Relaxed structures: P4/mbm Mo3B2(201) on Fddd Ag2SeO4(011)

1 cell of Mo3B2(201) on 1 of Ag2SeO4(011), with [010] along [100]; the film is strained by −0.9% and −4.7% in the plane and +1.7% along its normal. The learned potential PET-MAD placed the film on the substrate, for up to three pairs of terminations. DFT then relaxed up to 6 Å on each side of the interface, with the rest of the substrate held and the rest of the film rigid, and the same atoms of each slab alone.

The interface (24 Ag, 24 B, 36 Mo, 48 O and 12 Se atoms), relaxed in r2SCAN+rVV10:
144
Lattice="5.9573 0 0 0 8.2914 0 0 0 50.4" pbc="T T F"
O 0.469 3.708 6.935
O 0.989 7.856 6.933
Ag 2.938 0.35 7.444
Ag 4.484 4.503 7.45
O 4.939 1.056 8.006
O 2.476 5.207 7.996
Se 1.495 3.872 8.207
Se 5.93 8.019 8.214
O 2.473 2.545 8.362
O 4.957 6.689 8.381
O 0.647 4.029 9.635
O 0.832 8.184 9.635
Ag 4.545 2.665 9.732
Ag 2.879 6.81 9.732
Ag 1.508 1.816 10.794
Ag 5.94 5.958 10.796
O 3.529 0.468 10.942
O 3.917 4.615 10.941
O 5.404 1.95 12.131
O 2.043 6.096 12.131
Se 4.468 0.583 12.306
Se 2.979 4.729 12.306
O 2.043 3.361 12.481
O 5.404 7.507 12.481
O 3.532 0.706 13.679
O 3.914 4.852 13.679
Ag 0 3.542 13.782
Ag 1.489 7.688 13.782
Ag 2.979 2.66 14.879
Ag 4.468 6.806 14.879
O 0.936 1.351 14.982
O 0.554 5.497 14.982
O 5.022 2.841 16.18
O 2.425 6.987 16.18
Se 0 1.474 16.355
Se 1.489 5.619 16.355
O 5.022 0.106 16.53
O 2.425 4.252 16.53
O 0.936 1.597 17.728
O 0.554 5.742 17.728
Ag 2.979 0.287 17.831
Ag 4.468 4.433 17.831
Ag 1.489 3.551 18.928
Ag 0 7.697 18.928
O 3.532 2.241 19.031
O 3.914 6.387 19.031
O 5.404 3.732 20.229
O 2.043 7.878 20.229
Se 4.468 2.364 20.404
Se 2.979 6.51 20.404
O 5.404 0.997 20.579
O 2.043 5.143 20.579
O 3.532 2.487 21.777
O 3.914 6.633 21.777
Ag 1.489 1.178 21.88
Ag 0 5.324 21.88
Ag 4.468 0.296 22.977
Ag 2.979 4.441 22.977
O 0.936 3.132 23.08
O 0.554 7.278 23.08
O 2.425 0.477 24.278
O 5.022 4.623 24.278
Se 0 3.255 24.453
Se 1.489 7.401 24.453
O 5.022 1.888 24.628
O 2.425 6.033 24.628
O 1.006 3.328 25.755
Ag 4.37 6.419 25.848
O 0.569 7.529 25.843
Ag 3.007 1.938 26.047
O 3.538 4.028 26.893
Ag 0.195 1.18 27.001
Ag 1.59 5.163 27.109
O 3.793 0.204 27.663
O 5.424 5.607 27.797
O 5.611 2.972 28.252
Se 4.465 4.219 28.321
Se 3.453 0.159 29.276
Ag 1.568 3.474 29.522
O 1.942 0.836 29.606
Ag 0.591 6.371 29.564
O 3.289 6.852 29.824
O 4.691 0.791 30.267
O 4.931 4.013 30.882
B 1.892 2.866 31.684
B 0.239 7.002 31.682
Mo 2.586 6.577 31.812
Mo 1.414 0.67 31.852
Mo 0.697 4.803 31.89
Mo 5.501 2.471 31.977
Mo 4.563 0.121 32.426
Mo 3.532 4.282 32.396
B 3.173 2.005 32.459
B 4.889 6.196 32.481
B 0.235 0.94 33.788
B 1.905 5.112 33.807
Mo 1.504 2.849 33.959
Mo 0.664 7.004 33.95
Mo 2.578 0.493 34.212
Mo 5.526 4.64 34.245
Mo 3.601 6.423 34.544
Mo 4.519 2.266 34.559
B 3.215 4.188 34.73
B 4.892 0.034 34.757
B 0.236 3.114 35.966
B 1.914 7.261 35.962
Mo 0.634 0.875 36.107
Mo 1.526 5.026 36.113
Mo 2.563 2.663 36.463
Mo 5.542 6.803 36.456
Mo 3.596 0.291 36.798
Mo 4.511 4.434 36.797
B 4.878 2.213 36.945
B 3.229 6.357 36.946
B 1.899 1.128 38.161
B 0.252 5.275 38.16
Mo 0.618 3.052 38.309
Mo 1.53 7.199 38.311
Mo 5.544 0.691 38.646
Mo 2.562 4.837 38.647
Mo 3.589 2.47 38.989
Mo 4.517 6.614 38.989
B 3.218 0.236 39.15
B 4.888 4.383 39.148
B 1.897 3.31 40.375
B 0.252 7.457 40.375
Mo 1.524 1.082 40.522
Mo 0.625 5.226 40.52
Mo 5.543 2.858 40.885
Mo 2.563 7.004 40.887
Mo 4.487 0.517 41.143
Mo 3.618 4.665 41.142
B 3.211 2.415 41.315
B 4.895 6.561 41.315
Mo 1.599 3.275 42.648
Mo 0.552 7.418 42.646
B 0.257 1.367 42.826
B 1.889 5.512 42.834
Mo 2.584 0.86 43.034
Mo 5.522 5.006 43.035
Mo 4.394 2.706 43.217
Mo 3.71 6.852 43.217
B 4.848 0.494 43.473
B 3.261 4.64 43.475

The slab of Fddd Ag2SeO4(011) alone (24 Ag, 48 O and 12 Se atoms), relaxed in r2SCAN+rVV10:
84
Lattice="5.9573 0 0 0 8.2914 0 0 0 36" pbc="T T F"
O 0.469 3.708 6.555
O 0.989 7.856 6.554
Ag 2.938 0.35 7.065
Ag 4.484 4.503 7.071
O 4.939 1.056 7.627
O 2.476 5.207 7.617
Se 1.495 3.872 7.828
Se 5.93 8.019 7.835
O 2.473 2.545 7.983
O 4.957 6.689 8.002
O 0.647 4.029 9.255
O 0.832 8.184 9.255
Ag 4.545 2.665 9.352
Ag 2.879 6.81 9.352
Ag 1.508 1.816 10.415
Ag 5.94 5.958 10.416
O 3.529 0.468 10.563
O 3.917 4.615 10.562
O 5.404 1.95 11.752
O 2.043 6.096 11.752
Se 4.468 0.583 11.927
Se 2.979 4.729 11.927
O 2.043 3.361 12.102
O 5.404 7.507 12.102
O 3.532 0.706 13.3
O 3.914 4.852 13.3
Ag 0 3.542 13.402
Ag 1.489 7.688 13.402
Ag 2.979 2.66 14.5
Ag 4.468 6.806 14.5
O 0.936 1.351 14.602
O 0.554 5.497 14.602
O 5.022 2.841 15.801
O 2.425 6.987 15.801
Se 0 1.474 15.976
Se 1.489 5.619 15.976
O 5.022 0.106 16.151
O 2.425 4.252 16.151
O 0.936 1.597 17.349
O 0.554 5.742 17.349
Ag 2.979 0.287 17.451
Ag 4.468 4.433 17.451
Ag 1.489 3.551 18.549
Ag 0 7.697 18.549
O 3.532 2.241 18.651
O 3.914 6.387 18.651
O 5.404 3.732 19.85
O 2.043 7.878 19.85
Se 4.468 2.364 20.025
Se 2.979 6.51 20.025
O 5.404 0.997 20.2
O 2.043 5.143 20.2
O 3.532 2.487 21.398
O 3.914 6.633 21.398
Ag 1.489 1.178 21.5
Ag 0 5.324 21.5
Ag 4.468 0.296 22.598
Ag 2.979 4.441 22.598
O 0.936 3.132 22.7
O 0.554 7.278 22.7
O 2.425 0.477 23.898
O 5.022 4.623 23.898
Se 0 3.255 24.073
Se 1.489 7.401 24.073
O 5.022 1.888 24.248
O 2.425 6.033 24.248
O 0.932 3.374 25.439
O 0.558 7.519 25.44
Ag 2.965 2.02 25.578
Ag 4.481 6.17 25.577
Ag 5.892 1.194 26.639
Ag 1.57 5.339 26.638
O 3.619 3.949 26.735
O 3.838 8.1 26.738
O 2.016 1.313 27.979
O 5.443 5.455 27.971
Se 4.482 4.12 28.15
Se 2.975 8.268 28.154
O 5.467 2.794 28.363
O 1.988 6.941 28.36
Ag 1.517 3.505 28.919
Ag 5.938 7.647 28.918
O 3.985 0.136 29.437
O 3.471 4.288 29.432

The strained slab of P4/mbm Mo3B2(201) alone (24 B and 36 Mo atoms), relaxed in r2SCAN+rVV10:
60
Lattice="5.9573 0 0 0 8.2914 0 0 0 25.6" pbc="T T F"
B 1.867 2.856 6.866
B 0.244 7.001 6.866
Mo 1.384 0.644 7.136
Mo 0.727 4.79 7.136
Mo 5.528 2.501 7.263
Mo 2.54 6.647 7.263
B 3.225 1.972 7.429
B 4.843 6.118 7.428
Mo 4.532 0.081 7.677
Mo 3.536 4.227 7.677
B 0.21 0.941 9.032
B 1.902 5.086 9.032
Mo 1.465 2.84 9.216
Mo 0.646 6.986 9.216
Mo 2.545 0.516 9.466
Mo 5.523 4.662 9.465
Mo 4.496 2.256 9.823
Mo 3.573 6.402 9.825
B 4.863 0.022 9.965
B 3.205 4.168 9.965
B 0.219 3.117 11.199
B 1.893 7.263 11.2
Mo 0.602 0.875 11.373
Mo 1.509 5.021 11.373
Mo 2.546 2.659 11.703
Mo 5.522 6.805 11.704
Mo 3.577 0.294 12.045
Mo 4.492 4.438 12.045
B 4.858 2.216 12.193
B 3.21 6.361 12.194
B 1.88 1.132 13.409
B 0.233 5.279 13.408
Mo 0.599 3.055 13.557
Mo 1.511 7.203 13.559
Mo 5.524 0.694 13.894
Mo 2.542 4.84 13.895
Mo 3.569 2.473 14.236
Mo 4.498 6.617 14.237
B 3.199 0.24 14.397
B 4.869 4.386 14.396
B 1.878 3.314 15.623
B 0.232 7.46 15.622
Mo 1.505 1.085 15.77
Mo 0.606 5.23 15.768
Mo 5.524 2.862 16.133
Mo 2.544 7.008 16.135
Mo 4.468 0.521 16.391
Mo 3.599 4.669 16.39
B 3.192 2.419 16.562
B 4.876 6.564 16.562
Mo 1.58 3.279 17.895
Mo 0.533 7.422 17.894
B 0.238 1.371 18.074
B 1.869 5.515 18.082
Mo 2.565 0.864 18.282
Mo 5.503 5.009 18.282
Mo 4.375 2.71 18.465
Mo 3.691 6.856 18.465
B 4.829 0.498 18.721
B 3.242 4.644 18.723
